Relaxed crystal structures

KBa3SbO6 (R-3c), relaxed in r2SCAN:
{"group": "R-3c", "cell": {"a": 10.214, "c": 12.728}, "sites": [["K", "6a", 0, 0, 0.25], ["Ba", "18e", 0.3527, 0, 0.25], ["Sb", "6b", 0, 0, 0], ["O", "36f", 0.0189, 0.1724, 0.4092]]}

K3ThSbO6 (R-3c), relaxed in r2SCAN:
{"group": "R-3c", "cell": {"a": 10.574, "c": 11.98}, "sites": [["Th", "6a", 0, 0, 0.25], ["K", "18e", 0.3631, 0, 0.25], ["Sb", "6b", 0, 0, 0], ["O", "36f", 0.0201, 0.1586, 0.3944]]}

NaRa3SbO6 (R-3c), relaxed in r2SCAN:
{"group": "R-3c", "cell": {"a": 10.543, "c": 12.141}, "sites": [["Na", "6a", 0, 0, 0.25], ["Ra", "18e", 0.3494, 0, 0.25], ["Sb", "6b", 0, 0, 0], ["O", "36f", 0.0151, 0.1627, 0.4018]]}

NaBa3SbO6 (R-3c), relaxed in LDA:
{"group": "R-3c", "cell": {"a": 10.093, "c": 11.773}, "sites": [["Na", "6a", 0, 0, 0.25], ["Ba", "18e", 0.3502, 0, 0.25], ["Sb", "6b", 0, 0, 0], ["O", "36f", 0.0176, 0.1697, 0.3999]]}

NaRa3SbO6 (Cmcm), relaxed in r2SCAN:
{"group": "Cmcm", "cell": {"a": 6.029, "b": 22.264, "c": 6.068}, "sites": [["Sb", "4c", 0, 0.3524, 0.25], ["Na", "4c", 0, 0.167, 0.25], ["Ra", "4c", 0, 0.7481, 0.25], ["Ra", "4c", 0, 0.5695, 0.25], ["Ra", "4c", 0, 0.9246, 0.25], ["O", "4c", 0, 0.2648, 0.25], ["O", "4c", 0, 0.445, 0.25], ["O", "16h", 0.2386, 0.3552, 0.4841]]}

NaRa3SbO6 (C2/c), relaxed in r2SCAN:
{"group": "C2/c", "cell": {"a": 10.604, "b": 10.588, "c": 7.384, "beta": 94.29}, "sites": [["Sb", "4c", 0.25, 0.25, 0], ["Ra", "4e", 0, 0.1925, 0.25], ["Na", "4e", 0, 0.832, 0.25], ["Ra", "8f", 0.8273, 0.5671, 0.3916], ["O", "8f", 0.1643, 0.9141, 0.5457], ["O", "8f", 0.0771, 0.6656, 0.4471], ["O", "8f", 0.241, 0.7002, 0.767]]}
